Relaxed structures: F-43m ZnS(110) on P21/m HfSe3(001)

3 cells of ZnS(110) on 3 of HfSe3(001), with [1-1-2] along [1-10]; the film is strained by +0.1% and −2.0% in the plane and +1.0% along its normal. The learned potential PET-MAD placed the film on the substrate, for up to three pairs of terminations. DFT then relaxed up to 6 Å on each side of the interface, with the rest of the substrate held and the rest of the film rigid, and the same atoms of each slab alone.

The interface (18 Hf, 30 S, 54 Se and 30 Zn atoms), relaxed in r2SCAN+rVV10:
132
Lattice="3.723 5.3766 0 -7.4461 5.3766 0 0 0 60.48" pbc="T T F"
Se -2.799 2.143 7.383
Se 0.925 2.143 7.383
Se -6.514 5.163 7.362
Se -2.791 5.163 7.362
Se 0.932 5.163 7.362
Se -2.799 7.519 7.383
Hf -0.933 0.96 8.984
Hf -4.657 6.336 8.984
Hf -0.933 6.336 8.984
Se -4.654 3.65 9.973
Se -0.93 3.65 9.973
Se -4.654 9.026 9.973
Se -6.516 6.333 10.954
Se -2.793 6.333 10.954
Se 0.93 6.333 10.954
Hf -2.792 3.645 11.941
Hf 0.931 3.645 11.941
Hf -2.792 9.022 11.941
Se -0.931 2.452 13.538
Se -4.654 7.828 13.538
Se -0.931 7.828 13.538
Se -4.654 4.816 13.57
Se -0.931 4.816 13.57
Se 2.792 4.816 13.57
Se -2.792 3.378 16.813
Se 0.931 3.378 16.813
Se -6.515 6.39 16.781
Se -2.792 6.39 16.781
Se 0.931 6.39 16.781
Se -2.792 8.754 16.813
Hf -0.931 2.184 18.411
Hf -4.654 7.561 18.411
Hf -0.931 7.561 18.411
Se -4.654 4.875 19.389
Se -0.931 4.875 19.389
Se 2.792 4.875 19.389
Se -2.792 2.185 20.377
Se 0.931 2.185 20.377
Se -2.792 7.561 20.377
Hf -6.515 4.876 21.356
Hf -2.792 4.876 21.356
Hf 0.931 4.876 21.356
Se -4.654 3.683 22.953
Se -0.931 3.683 22.953
Se -4.654 6.047 22.986
Se -0.931 6.047 22.986
Se 2.792 6.047 22.986
Se -4.654 9.059 22.953
Se -2.792 2.244 26.196
Se 0.931 2.244 26.196
Se -2.792 4.609 26.228
Se 0.931 4.609 26.228
Se -2.792 7.621 26.196
Se -2.792 9.985 26.228
Hf -4.654 3.415 27.826
Hf -0.931 3.415 27.826
Hf -4.654 8.792 27.826
Se -0.914 0.729 28.801
Se -4.664 6.105 28.813
Se -0.934 6.105 28.786
Se -2.789 3.418 29.788
Se 0.93 3.41 29.795
Se -2.793 8.796 29.797
Hf 0.936 6.1 30.745
Hf -6.519 6.103 30.797
Hf -2.791 6.112 30.761
Se -0.944 4.938 32.341
Se -0.903 7.298 32.305
Se -0.936 1.899 32.406
Se -4.646 4.923 32.424
Se 2.77 4.918 32.377
Se -4.644 7.283 32.421
S -0.399 3.957 35.631
S -6.624 5.754 35.602
S -1.679 7.534 35.63
Zn 1.24 2.513 36.137
Zn -4.986 4.311 36.115
Zn -0.031 6.105 36.159
Zn -1.536 3.545 37.592
Zn 3.428 5.34 37.576
Zn -2.787 7.124 37.605
S -3.427 4.887 37.671
S 1.544 6.689 37.683
S -4.66 8.482 37.687
Zn 1.542 2.639 39.602
S -0.339 3.992 39.566
Zn -4.661 4.432 39.596
S -6.545 5.783 39.558
Zn 0.305 6.223 39.602
S -1.578 7.573 39.568
Zn -1.548 3.541 41.496
S -3.423 4.893 41.496
Zn 3.416 5.333 41.496
S 1.541 6.685 41.496
Zn -2.789 7.125 41.496
S -4.664 8.477 41.496
Zn 1.555 2.644 43.413
S -0.321 3.997 43.413
Zn -4.65 4.436 43.413
S -6.526 5.789 43.413
Zn 0.314 6.229 43.413
S -1.562 7.581 43.413
Zn -1.548 3.541 45.33
S -3.423 4.893 45.33
Zn 3.416 5.333 45.33
S 1.541 6.685 45.33
Zn -2.789 7.125 45.33
S -4.664 8.477 45.33
Zn 1.555 2.644 47.248
S -0.321 3.997 47.248
Zn -4.65 4.436 47.248
S -6.526 5.789 47.248
Zn 0.314 6.229 47.248
S -1.562 7.581 47.248
Zn -1.557 3.534 49.136
Zn 3.407 5.326 49.136
Zn -2.798 7.118 49.136
S -3.44 4.885 49.185
S 1.524 6.677 49.185
S -4.681 8.469 49.185
S -0.319 3.997 51.053
S -6.524 5.789 51.053
S -1.56 7.581 51.053
Zn 1.563 2.647 51.162
Zn -4.641 4.44 51.162
Zn 0.323 6.232 51.162
Zn -1.901 3.404 52.563
Zn 3.063 5.196 52.563
Zn -3.142 6.988 52.563
S -3.515 4.853 53.128
S 1.449 6.645 53.128
S -4.756 8.437 53.128

The strained slab of F-43m ZnS(110) alone (30 S and 30 Zn atoms), relaxed in r2SCAN+rVV10:
60
Lattice="3.723 5.3766 0 -7.4461 5.3766 0 0 0 30.72" pbc="T T F"
S -0.416 3.961 6.601
S -6.621 5.754 6.601
S -1.656 7.546 6.601
Zn 1.195 2.513 7.167
Zn -5.011 4.306 7.168
Zn -0.047 6.097 7.168
Zn -1.541 3.547 8.571
Zn 3.423 5.34 8.571
Zn -2.782 7.132 8.571
S -3.424 4.895 8.68
S 1.539 6.687 8.679
S -4.665 8.48 8.68
Zn 1.544 2.642 10.597
S -0.339 3.991 10.55
Zn -4.662 4.434 10.597
S -6.544 5.783 10.551
Zn 0.303 6.226 10.597
S -1.58 7.575 10.55
Zn -1.545 3.541 12.487
S -3.421 4.893 12.487
Zn 3.419 5.333 12.487
S 1.544 6.686 12.487
Zn -2.786 7.125 12.487
S -4.662 8.478 12.487
Zn 1.558 2.645 14.404
S -0.318 3.997 14.404
Zn -4.647 4.437 14.404
S -6.523 5.789 14.404
Zn 0.317 6.229 14.404
S -1.559 7.582 14.404
Zn -1.545 3.541 16.321
S -3.421 4.893 16.321
Zn 3.419 5.333 16.321
S 1.544 6.686 16.321
Zn -2.786 7.125 16.321
S -4.662 8.478 16.321
Zn 1.558 2.645 18.239
S -0.318 3.997 18.239
Zn -4.647 4.437 18.239
S -6.523 5.789 18.239
Zn 0.317 6.229 18.239
S -1.559 7.582 18.239
Zn -1.555 3.534 20.127
Zn 3.409 5.327 20.127
Zn -2.796 7.119 20.127
S -3.437 4.885 20.175
S 1.527 6.677 20.175
S -4.678 8.47 20.175
S -0.316 3.997 22.044
S -6.521 5.789 22.044
S -1.557 7.581 22.044
Zn 1.566 2.648 22.153
Zn -4.639 4.44 22.153
Zn 0.325 6.232 22.153
Zn -1.898 3.404 23.554
Zn 3.066 5.197 23.554
Zn -3.139 6.989 23.554
S -3.512 4.853 24.119
S 1.452 6.646 24.119
S -4.753 8.438 24.119
